Relaxed structures: P42/mnm MgF2(101) on I4/mmm KAgO(110)

3 cells of MgF2(101) on 2 of KAgO(110), with [10-1] along [001]; the film is strained by +0.4% and −1.6% in the plane and +0.5% along its normal. The learned potential PET-MAD placed the film on the substrate, for up to three pairs of terminations. DFT then relaxed up to 6 Å on each side of the interface, with the rest of the substrate held and the rest of the film rigid, and the same atoms of each slab alone.

The interface (24 Ag, 96 F, 24 K, 48 Mg and 24 O atoms), relaxed in r2SCAN+rVV10:
216
Lattice="5.4058 0 0 0 13.8209 0 0 0 53.76" pbc="T T F"
K 0.003 2.284 7.303
K 2.707 4.626 7.306
K 2.706 9.194 7.303
K 0.004 11.537 7.306
O 2.706 2.049 7.586
O 0.004 4.86 7.583
Ag 0.001 6.909 7.577
O 0.003 8.96 7.586
O 2.707 11.771 7.583
Ag 2.704 13.819 7.577
Ag 2.705 2.085 9.634
Ag 0.003 4.83 9.632
Ag 0.002 8.995 9.634
Ag 2.706 11.74 9.632
Ag 2.703 0 11.699
O 2.703 2.047 11.679
O 0 4.864 11.679
Ag 0 6.91 11.699
O 0 8.957 11.679
O 2.703 11.774 11.679
K 0 2.214 11.846
K 2.703 4.697 11.846
K 2.703 9.124 11.846
K 0 11.607 11.846
K 2.703 2.214 14.329
K 0 4.697 14.329
K 0 9.124 14.329
K 2.703 11.607 14.329
Ag 0 0 14.475
O 0 2.047 14.496
O 2.703 4.864 14.496
Ag 2.703 6.91 14.475
O 2.703 8.957 14.496
O 0 11.774 14.496
Ag 0 2.067 16.543
Ag 2.703 4.843 16.543
Ag 2.703 8.977 16.543
Ag 0 11.754 16.543
Ag 0 0 18.61
O 0 2.047 18.589
O 2.703 4.864 18.589
Ag 2.703 6.91 18.61
O 2.703 8.957 18.589
O 0 11.774 18.589
K 2.703 2.214 18.756
K 0 4.697 18.756
K 0 9.124 18.756
K 2.703 11.607 18.756
K 0.006 2.191 21.205
K 2.709 4.721 21.206
K 2.692 9.141 21.257
K 5.396 11.591 21.258
Ag 2.7 0.025 21.408
O 2.707 2.071 21.369
O 0.005 4.84 21.369
Ag 5.403 6.886 21.408
O 5.393 8.94 21.456
O 2.69 11.791 21.456
Ag 2.728 2.246 23.41
Ag 0.026 4.664 23.41
Ag 5.387 8.873 23.51
Ag 2.685 11.858 23.51
Ag 2.625 0.205 25.31
K 5.4 2.048 25.344
K 2.698 4.861 25.345
Ag 5.327 6.705 25.31
O 2.75 2.329 25.465
O 0.048 4.58 25.465
K 2.63 9.152 25.512
K 5.333 11.576 25.509
O 5.391 8.757 25.571
O 2.689 11.973 25.572
F 4.057 0.718 27.233
F 1.355 6.193 27.234
F 3.928 10.14 27.32
F 1.225 10.591 27.32
F 1.206 1.278 27.358
F 3.909 5.632 27.359
Mg 2.842 2.218 27.654
Mg 0.14 4.691 27.653
Mg 0.071 9.169 27.801
Mg 2.775 11.562 27.8
Mg 0.085 0.065 28.228
Mg 2.788 6.844 28.229
F 4.498 3.135 28.409
F 1.795 3.774 28.409
F 1.75 8.38 28.615
F 4.454 12.351 28.615
F 4.434 7.78 28.68
F 1.731 12.951 28.68
F 2.923 1.452 29.615
F 0.221 5.459 29.614
F 0.147 10.01 29.707
F 2.851 10.721 29.707
F 0.218 0.882 29.907
F 2.921 6.029 29.908
Mg 4.475 2.352 30.405
Mg 1.772 4.558 30.405
Mg 1.803 9.269 30.434
Mg 4.506 11.462 30.434
Mg 4.582 6.914 30.48
Mg 1.879 13.817 30.48
F 0.679 3.183 31.177
F 3.381 3.727 31.177
F 0.761 7.779 31.207
F 3.431 8.359 31.189
F 0.728 12.372 31.189
F 3.464 12.953 31.207
F 1.889 0.892 32.23
F 4.545 1.463 32.24
F 1.842 5.448 32.239
F 4.592 6.019 32.231
F 1.876 10.097 32.238
F 4.579 10.634 32.238
Mg 3.471 0 32.996
Mg 0.768 2.304 32.997
Mg 3.471 4.607 32.996
Mg 0.768 6.911 32.997
Mg 3.471 9.214 32.996
Mg 0.768 11.518 32.997
F 2.338 3.212 33.771
F 5.044 3.697 33.773
F 2.338 7.819 33.771
F 5.044 8.304 33.773
F 2.338 12.426 33.771
F 5.044 12.911 33.773
F 3.539 0.91 34.759
F 0.838 1.395 34.761
F 3.539 5.517 34.759
F 0.838 6.002 34.761
F 3.539 10.124 34.759
F 0.838 10.609 34.761
Mg 5.111 0 35.535
Mg 2.408 2.304 35.535
Mg 5.111 4.607 35.535
Mg 2.408 6.911 35.535
Mg 5.111 9.214 35.535
Mg 2.408 11.518 35.535
F 3.978 3.212 36.31
F 1.278 3.697 36.312
F 3.978 7.819 36.31
F 1.278 8.304 36.312
F 3.978 12.426 36.31
F 1.278 12.911 36.312
F 5.179 0.91 37.298
F 2.478 1.395 37.3
F 5.179 5.517 37.298
F 2.478 6.002 37.3
F 5.179 10.124 37.298
F 2.478 10.609 37.3
Mg 1.345 0 38.074
Mg 4.048 2.304 38.074
Mg 1.345 4.607 38.074
Mg 4.048 6.911 38.074
Mg 1.345 9.214 38.074
Mg 4.048 11.518 38.074
F 0.212 3.212 38.849
F 0.212 7.819 38.849
F 0.212 12.426 38.849
F 2.918 3.697 38.85
F 2.918 8.304 38.85
F 2.918 12.911 38.85
F 1.413 0.91 39.837
F 4.118 1.395 39.839
F 1.413 5.517 39.837
F 4.118 6.002 39.839
F 1.413 10.124 39.837
F 4.118 10.609 39.839
Mg 2.985 0 40.612
Mg 0.282 2.304 40.613
Mg 2.985 4.607 40.612
Mg 0.282 6.911 40.613
Mg 2.985 9.214 40.612
Mg 0.282 11.518 40.613
F 1.852 3.212 41.388
F 4.558 3.697 41.389
F 1.852 7.819 41.388
F 4.558 8.304 41.389
F 1.852 12.426 41.388
F 4.558 12.911 41.389
F 3.037 0.894 42.393
F 0.338 1.404 42.392
F 3.037 5.502 42.393
F 0.338 6.011 42.392
F 3.037 10.108 42.393
F 0.338 10.618 42.392
Mg 4.621 0.018 43.164
Mg 1.918 2.285 43.163
Mg 4.621 4.625 43.164
Mg 1.918 6.892 43.163
Mg 4.621 9.232 43.164
Mg 1.918 11.499 43.163
F 3.509 3.192 43.875
F 0.808 3.719 43.874
F 3.509 7.799 43.875
F 0.808 8.325 43.874
F 3.509 12.406 43.875
F 0.808 12.932 43.874
F 4.7 0.885 45.006
F 1.997 1.419 45.006
F 4.7 5.492 45.006
F 1.997 6.026 45.006
F 4.7 10.099 45.006
F 1.997 10.633 45.006
Mg 3.621 2.43 45.673
Mg 0.92 4.478 45.671
Mg 3.621 7.037 45.673
Mg 0.92 9.085 45.671
Mg 3.621 11.645 45.673
Mg 0.92 13.692 45.671
F 5.157 3.191 46.461
F 2.453 3.72 46.462
F 5.157 7.797 46.461
F 2.453 8.327 46.462
F 5.157 12.405 46.461
F 2.453 12.934 46.462

The strained slab of P42/mnm MgF2(101) alone (96 F and 48 Mg atoms), relaxed in r2SCAN+rVV10:
144
Lattice="5.4058 0 0 0 13.8209 0 0 0 33.6" pbc="T T F"
F 3.977 0.88 7.149
F 1.275 1.423 7.149
F 3.978 5.488 7.149
F 1.274 6.031 7.15
F 3.977 10.094 7.15
F 1.274 10.637 7.15
Mg 0.114 0.126 7.923
Mg 2.818 2.178 7.924
Mg 0.115 4.733 7.924
Mg 2.817 6.785 7.924
Mg 0.114 9.34 7.924
Mg 2.817 11.392 7.924
F 4.45 3.184 8.592
F 1.747 3.727 8.592
F 4.45 7.791 8.592
F 1.747 8.334 8.591
F 4.45 12.397 8.592
F 1.747 12.941 8.592
F 0.226 0.88 9.725
F 2.928 1.423 9.725
F 0.226 5.487 9.725
F 2.928 6.03 9.725
F 0.225 10.094 9.725
F 2.929 10.636 9.725
Mg 4.529 2.324 10.431
Mg 1.826 4.586 10.431
Mg 4.529 6.931 10.431
Mg 1.826 9.193 10.431
Mg 4.529 11.538 10.432
Mg 1.826 13.8 10.431
F 0.715 3.186 11.202
F 3.418 3.724 11.202
F 0.715 7.792 11.202
F 3.418 8.331 11.202
F 0.715 12.4 11.202
F 3.418 12.938 11.202
F 1.875 0.88 12.219
F 4.578 1.422 12.22
F 1.875 5.487 12.219
F 4.578 6.03 12.22
F 1.875 10.094 12.219
F 4.578 10.636 12.22
Mg 3.467 -0.001 12.989
Mg 0.765 2.303 12.99
Mg 3.467 4.606 12.989
Mg 0.765 6.91 12.99
Mg 3.467 9.213 12.989
Mg 0.765 11.517 12.99
F 2.335 3.212 13.764
F 5.041 3.696 13.766
F 2.335 7.818 13.764
F 5.041 8.303 13.766
F 2.335 12.425 13.764
F 5.041 12.91 13.766
F 3.535 0.909 14.752
F 0.835 1.395 14.754
F 3.535 5.516 14.752
F 0.835 6.002 14.754
F 3.535 10.123 14.752
F 0.835 10.609 14.754
Mg 5.107 -0.001 15.528
Mg 2.405 2.303 15.529
Mg 5.107 4.606 15.528
Mg 2.405 6.91 15.529
Mg 5.107 9.213 15.528
Mg 2.405 11.517 15.529
F 3.975 3.212 16.303
F 1.275 3.696 16.305
F 3.975 7.818 16.303
F 1.275 8.303 16.305
F 3.975 12.425 16.303
F 1.275 12.91 16.305
F 5.176 0.909 17.291
F 2.475 1.395 17.293
F 5.176 5.516 17.291
F 2.475 6.002 17.293
F 5.176 10.123 17.291
F 2.475 10.609 17.293
Mg 1.342 -0.001 18.067
Mg 4.045 2.303 18.067
Mg 1.342 4.606 18.067
Mg 4.045 6.91 18.067
Mg 1.342 9.213 18.067
Mg 4.045 11.517 18.067
F 0.209 3.212 18.842
F 2.915 3.696 18.843
F 0.209 7.818 18.842
F 2.915 8.303 18.843
F 0.209 12.425 18.842
F 2.915 12.91 18.843
F 1.41 0.909 19.83
F 4.115 1.395 19.832
F 1.41 5.516 19.83
F 4.115 6.002 19.832
F 1.41 10.123 19.83
F 4.115 10.609 19.832
Mg 2.982 -0.001 20.606
Mg 0.279 2.303 20.606
Mg 2.982 4.606 20.606
Mg 0.279 6.91 20.606
Mg 2.982 9.213 20.606
Mg 0.279 11.517 20.606
F 1.849 3.212 21.381
F 4.555 3.696 21.382
F 1.849 7.818 21.381
F 4.555 8.303 21.382
F 1.849 12.425 21.381
F 4.555 12.91 21.382
F 3.033 0.894 22.386
F 0.335 1.404 22.385
F 3.033 5.501 22.386
F 0.335 6.011 22.385
F 3.033 10.108 22.386
F 0.335 10.617 22.385
Mg 4.618 0.017 23.157
Mg 1.915 2.284 23.156
Mg 4.618 4.624 23.157
Mg 1.915 6.891 23.156
Mg 4.618 9.231 23.157
Mg 1.915 11.498 23.156
F 3.506 3.191 23.868
F 0.805 3.718 23.867
F 3.506 7.798 23.868
F 0.805 8.325 23.867
F 3.506 12.405 23.868
F 0.805 12.932 23.867
F 4.697 0.884 24.999
F 1.994 1.419 24.999
F 4.697 5.491 24.999
F 1.994 6.026 24.999
F 4.697 10.098 24.999
F 1.994 10.633 24.999
Mg 3.618 2.43 25.666
Mg 0.917 4.477 25.664
Mg 3.618 7.037 25.666
Mg 0.917 9.084 25.664
Mg 3.618 11.644 25.666
Mg 0.917 13.691 25.664
F 5.154 3.19 26.454
F 2.45 3.72 26.455
F 5.154 7.797 26.454
F 2.45 8.327 26.455
F 5.154 12.404 26.454
F 2.45 12.934 26.455
